Relaxed surfaces of ReTe2 (P-1)

Miller indices refer to the conventional cell with roughly a = 7.1 Å, b = 7.2 Å, c = 7.8 Å, alpha = 73.9°, beta = 76.1°, gamma = 61.1°. A slab's termination, or an adsorbate's site, needn't be the most stable one. Unless it was free, the lattice is the bulk crystal's, which may come from another functional.

A (001) slab (12 Re and 24 Te atoms), relaxed in r2SCAN+rVV10 with the first 12 atoms held:
36
Lattice="7.0598 0 0 3.4838 6.2829 0 0 0 32.6998" pbc="T T F"
Te 0.88 0.907 14.258
Te 4.283 1.233 14.528
Te 6.168 4.077 14.833
Te 2.464 4.309 15.038
Re 6.359 1.65 16.269
Re 2.304 1.813 16.323
Re 4.555 5.574 16.376
Re 7.56 5.736 16.431
Te 4.394 3.078 17.662
Te 7.751 3.309 17.866
Te 9.636 6.153 18.172
Te 2.494 0.197 18.442
Te 9.707 5.34 7.213
Te 6.053 5.663 7.484
Te 4.446 2.244 7.766
Te 7.807 2.461 7.968
Re 8.13 6.102 9.193
Re 4.076 6.253 9.248
Re 2.834 3.729 9.301
Re 5.841 3.882 9.356
Te 2.68 1.238 10.576
Te 6.041 1.462 10.776
Te 7.919 4.323 11.073
Te 4.263 4.634 11.341
Te 2.596 2.753 21.359
Te 6 3.064 21.627
Te 7.877 5.924 21.924
Te 4.178 6.148 22.124
Re 8.077 3.504 23.343
Re 4.024 3.658 23.398
Re 2.782 1.133 23.451
Re 5.788 1.285 23.506
Te 6.112 4.926 24.732
Te 9.473 5.143 24.934
Te 7.865 1.724 25.216
Te 4.212 2.047 25.487

A (001) slab with H added as an adsorbate (1 H, 4 Re and 8 Te atoms), relaxed in RPBE with the first 8 atoms held:
13
Lattice="7.0512 0 0 3.4825 6.2766 0 0 0 18.7111" pbc="T T F"
Te 9.702 5.269 5.998
Te 6.049 5.605 6.27
Te 4.449 2.178 6.573
Te 7.801 2.408 6.781
Re 8.125 6.031 8.019
Re 2.839 3.671 8.137
Re 4.073 6.193 8.074
Re 5.839 3.833 8.192
Te 2.686 1.163 9.415
Te 6.091 1.463 9.649
H 8.256 5.947 9.713
Te 7.905 3.948 9.983
Te 4.249 4.6 10.218

A (001) slab with H added as an adsorbate (1 H, 4 Re and 8 Te atoms), relaxed in RPBE with the first 8 atoms held:
13
Lattice="7.0512 0 0 3.4825 6.2766 0 0 0 18.7111" pbc="T T F"
Te 9.702 5.269 5.998
Te 6.049 5.605 6.27
Te 4.449 2.178 6.573
Te 7.801 2.408 6.781
Re 8.125 6.031 8.019
Re 2.839 3.671 8.137
Re 4.073 6.193 8.074
Re 5.839 3.833 8.192
H 8.727 3.174 9.21
Te 2.697 1.158 9.442
Te 6.048 1.444 9.631
Te 4.215 4.61 10.229
Te 7.549 4.633 10.199

A (001) slab with H added as an adsorbate (1 H, 4 Re and 8 Te atoms), relaxed in RPBE with the first 8 atoms held:
13
Lattice="7.0512 0 0 3.4825 6.2766 0 0 0 18.7111" pbc="T T F"
Te 9.702 5.269 5.998
Te 6.049 5.605 6.27
Te 4.449 2.178 6.573
Te 7.801 2.408 6.781
Re 8.125 6.031 8.019
Re 2.839 3.671 8.137
Re 4.073 6.193 8.074
Re 5.839 3.833 8.192
Te 2.674 1.17 9.428
Te 6.018 1.432 9.618
H 5.797 3.964 9.87
Te 8.016 4.286 10.005
Te 3.947 4.743 10.353

A (001) slab (4 Re and 8 Te atoms), relaxed in RPBE with the first 8 atoms held:
12
Lattice="7.0512 0 0 3.4825 6.2766 0 0 0 18.7111" pbc="T T F"
Te 9.702 5.269 5.998
Te 6.049 5.605 6.27
Te 4.449 2.178 6.573
Te 7.801 2.408 6.781
Re 8.125 6.031 8.019
Re 2.839 3.671 8.137
Re 4.073 6.193 8.074
Re 5.839 3.833 8.192
Te 2.679 1.179 9.429
Te 6.032 1.409 9.638
Te 7.915 4.258 9.939
Te 4.261 4.596 10.214

A (001) slab with N added as an adsorbate (1 N, 4 Re and 8 Te atoms, net moment 1 μB), relaxed in RPBE with the first 8 atoms held:
13
Lattice="7.0512 0 0 3.4825 6.2766 0 0 0 18.7111" pbc="T T F"
Te 9.702 5.269 5.998
Te 6.049 5.605 6.27
Te 4.449 2.178 6.573
Te 7.801 2.408 6.781
Re 8.125 6.031 8.019
Re 2.839 3.671 8.137
Re 4.073 6.193 8.074
Re 5.839 3.833 8.192
Te 2.683 1.169 9.443
Te 6.042 1.424 9.61
Te 7.899 4.194 9.937
N 5.56 3.976 10.216
Te 3.801 4.895 10.409

A (001) slab with N added as an adsorbate (1 N, 4 Re and 8 Te atoms, net moment 1 μB), relaxed in RPBE with the first 8 atoms held:
13
Lattice="7.0512 0 0 3.4825 6.2766 0 0 0 18.7111" pbc="T T F"
Te 9.702 5.269 5.998
Te 6.049 5.605 6.27
Te 4.449 2.178 6.573
Te 7.801 2.408 6.781
Re 8.125 6.031 8.019
Re 2.839 3.671 8.137
Re 4.073 6.193 8.074
Re 5.839 3.833 8.192
Te 2.672 1.166 9.397
Te 6.041 1.391 9.625
Te 7.916 4.256 9.945
N 4.198 6.039 10.19
Te 4.285 4.015 10.407

A (001) slab with N added as an adsorbate (1 N, 4 Re and 8 Te atoms, net moment 1 μB), relaxed in RPBE with the first 8 atoms held:
13
Lattice="7.0512 0 0 3.4825 6.2766 0 0 0 18.7111" pbc="T T F"
Te 9.702 5.269 5.998
Te 6.049 5.605 6.27
Te 4.449 2.178 6.573
Te 7.801 2.408 6.781
Re 8.125 6.031 8.019
Re 2.839 3.671 8.137
Re 4.073 6.193 8.074
Re 5.839 3.833 8.192
Te 2.635 1.195 9.422
Te 5.573 1.612 9.814
Te 7.901 4.264 9.943
N 7.435 0.882 9.954
Te 4.277 4.597 10.201

A (001) slab with N added as an adsorbate (1 N, 4 Re and 8 Te atoms, net moment 1 μB), relaxed in RPBE with the first 8 atoms held:
13
Lattice="7.0512 0 0 3.4825 6.2766 0 0 0 18.7111" pbc="T T F"
Te 9.702 5.269 5.998
Te 6.049 5.605 6.27
Te 4.449 2.178 6.573
Te 7.801 2.408 6.781
Re 8.125 6.031 8.019
Re 2.839 3.671 8.137
Re 4.073 6.193 8.074
Re 5.839 3.833 8.192
Te 2.664 1.108 9.33
Te 6.023 1.428 9.648
Te 7.967 4.28 9.959
Te 4.508 4.853 10.374
N 2.232 0.192 11.103

A (001) slab with N added as an adsorbate (1 N, 4 Re and 8 Te atoms, net moment 1 μB), relaxed in RPBE with the first 8 atoms held:
13
Lattice="7.0512 0 0 3.4825 6.2766 0 0 0 18.7111" pbc="T T F"
Te 9.702 5.269 5.998
Te 6.049 5.605 6.27
Te 4.449 2.178 6.573
Te 7.801 2.408 6.781
Re 8.125 6.031 8.019
Re 2.839 3.671 8.137
Re 4.073 6.193 8.074
Re 5.839 3.833 8.192
Te 2.676 1.179 9.443
Te 6.047 1.451 9.543
Te 7.926 4.291 9.962
Te 4.263 4.605 10.224
N 5.963 1.575 11.49

A (001) slab with CO added as an adsorbate (1 C, 1 O, 4 Re and 8 Te atoms), relaxed in RPBE with the first 8 atoms held:
14
Lattice="7.0512 0 0 3.4825 6.2766 0 0 0 18.7111" pbc="T T F"
Te 9.702 5.269 5.998
Te 6.049 5.605 6.27
Te 4.449 2.178 6.573
Te 7.801 2.408 6.781
Re 8.125 6.031 8.019
Re 2.839 3.671 8.137
Re 4.073 6.193 8.074
Re 5.839 3.833 8.192
Te 2.68 1.179 9.428
Te 6.032 1.41 9.638
Te 7.914 4.258 9.94
Te 4.262 4.596 10.214
O 3.774 2.114 14.079
C 3.65 1.031 14.411

A (001) slab (12 Re and 24 Te atoms), relaxed in r2SCAN+rVV10 with the first 12 atoms held:
36
Lattice="7.0512 0 0 3.4825 6.2766 0 0 0 32.8066" pbc="T T F"
Te 0.882 0.809 14.337
Te 4.283 1.12 14.603
Te 6.159 3.977 14.896
Te 2.466 4.198 15.097
Re 6.356 1.557 16.325
Re 2.309 1.71 16.379
Re 4.551 5.465 16.428
Re 7.555 5.618 16.482
Te 4.394 2.977 17.71
Te 7.752 3.199 17.91
Te 9.628 6.055 18.203
Te 2.496 0.09 18.47
Te 9.697 5.269 7.275
Te 6.05 5.594 7.545
Te 4.444 2.176 7.828
Te 7.8 2.393 8.029
Re 8.124 6.031 9.258
Re 4.074 6.183 9.311
Re 2.834 3.66 9.365
Re 5.838 3.815 9.419
Te 2.678 1.173 10.64
Te 6.035 1.398 10.841
Te 7.912 4.253 11.139
Te 4.261 4.564 11.405
Te 2.599 2.611 21.402
Te 5.999 2.922 21.668
Te 7.876 5.777 21.966
Te 4.182 6.002 22.166
Re 8.073 3.36 23.387
Re 4.026 3.515 23.441
Re 2.786 0.992 23.495
Re 5.787 1.145 23.549
Te 6.111 4.782 24.777
Te 9.467 4.999 24.979
Te 7.861 1.581 25.261
Te 4.213 1.906 25.532

A (001) slab with CO added as an adsorbate (1 C, 1 O, 8 Re and 16 Te atoms), relaxed in r2SCAN+rVV10 with the first 12 atoms held:
26
Lattice="7.0466 0 0 3.4794 6.2729 0 0 0 25.7047" pbc="T T F"
Te 9.691 5.275 5.996
Te 6.046 5.6 6.266
Te 4.441 2.185 6.549
Te 7.795 2.401 6.75
Re 8.118 6.036 7.979
Re 4.071 6.189 8.033
Re 2.833 3.668 8.087
Re 5.834 3.823 8.141
Te 2.677 1.183 9.363
Te 6.032 1.407 9.563
Te 7.907 4.26 9.862
Te 4.259 4.572 10.128
Te 0.887 0.813 13.057
Te 4.283 1.123 13.325
Te 6.158 3.978 13.622
Te 2.466 4.201 13.825
Re 6.357 1.561 15.043
Re 2.311 1.715 15.102
Re 4.55 5.469 15.152
Re 7.549 5.62 15.207
Te 4.397 2.981 16.428
Te 7.749 3.2 16.638
Te 9.621 6.06 16.92
Te 2.497 0.104 17.194
C 3.024 2.996 19.846
O 3.302 4.021 20.227

A (001) slab (8 Re and 16 Te atoms), relaxed in r2SCAN+rVV10 with the first 12 atoms held:
24
Lattice="7.0466 0 0 3.4794 6.2729 0 0 0 25.7047" pbc="T T F"
Te 9.691 5.275 5.996
Te 6.046 5.6 6.266
Te 4.441 2.185 6.549
Te 7.795 2.401 6.75
Re 8.118 6.036 7.979
Re 4.071 6.189 8.033
Re 2.833 3.668 8.087
Re 5.834 3.823 8.141
Te 2.677 1.183 9.363
Te 6.032 1.407 9.563
Te 7.907 4.26 9.862
Te 4.259 4.572 10.128
Te 0.884 0.813 13.06
Te 4.282 1.123 13.329
Te 6.155 3.977 13.626
Te 2.464 4.202 13.828
Re 6.355 1.562 15.048
Re 2.309 1.715 15.102
Re 4.548 5.469 15.156
Re 7.548 5.62 15.211
Te 4.393 2.983 16.438
Te 7.748 3.2 16.64
Te 9.621 6.058 16.923
Te 2.496 0.109 17.195

A (001) slab (8 Re and 16 Te atoms), relaxed in HSE06+D4 with the first 12 atoms held:
24
Lattice="7.0466 0 0 3.4794 6.2729 0 0 0 25.7047" pbc="T T F"
Te 9.691 5.275 5.996
Te 6.046 5.6 6.266
Te 4.441 2.185 6.549
Te 7.795 2.401 6.75
Re 8.118 6.036 7.979
Re 4.071 6.189 8.033
Re 2.833 3.668 8.087
Re 5.834 3.823 8.141
Te 2.677 1.183 9.363
Te 6.032 1.407 9.563
Te 7.907 4.26 9.862
Te 4.259 4.572 10.128
Te 0.878 0.832 12.746
Te 4.276 1.158 13.012
Te 6.152 3.993 13.317
Te 2.454 4.234 13.527
Re 6.351 1.58 14.705
Re 2.3 1.745 14.758
Re 4.544 5.491 14.818
Re 7.536 5.653 14.871
Te 4.389 3.003 16.058
Te 7.736 3.232 16.272
Te 9.611 6.074 16.558
Te 2.486 0.145 16.833

A (001) slab with CO added as an adsorbate (1 C, 1 O, 8 Re and 16 Te atoms), relaxed in HSE06+D4 with the first 12 atoms held:
26
Lattice="7.0466 0 0 3.4794 6.2729 0 0 0 25.7047" pbc="T T F"
Te 9.691 5.275 5.996
Te 6.046 5.6 6.266
Te 4.441 2.185 6.549
Te 7.795 2.401 6.75
Re 8.118 6.036 7.979
Re 4.071 6.189 8.033
Re 2.833 3.668 8.087
Re 5.834 3.823 8.141
Te 2.677 1.183 9.363
Te 6.032 1.407 9.563
Te 7.907 4.26 9.862
Te 4.259 4.572 10.128
Te 0.884 0.837 12.761
Te 4.275 1.162 13.028
Te 6.154 3.996 13.329
Te 2.455 4.233 13.543
Re 6.353 1.582 14.717
Re 2.301 1.744 14.782
Re 4.546 5.491 14.831
Re 7.538 5.654 14.883
Te 4.394 3.002 16.066
Te 7.735 3.234 16.289
Te 9.611 6.079 16.571
Te 2.487 0.134 16.851
C 3.01 2.981 19.43
O 3.283 3.986 19.852
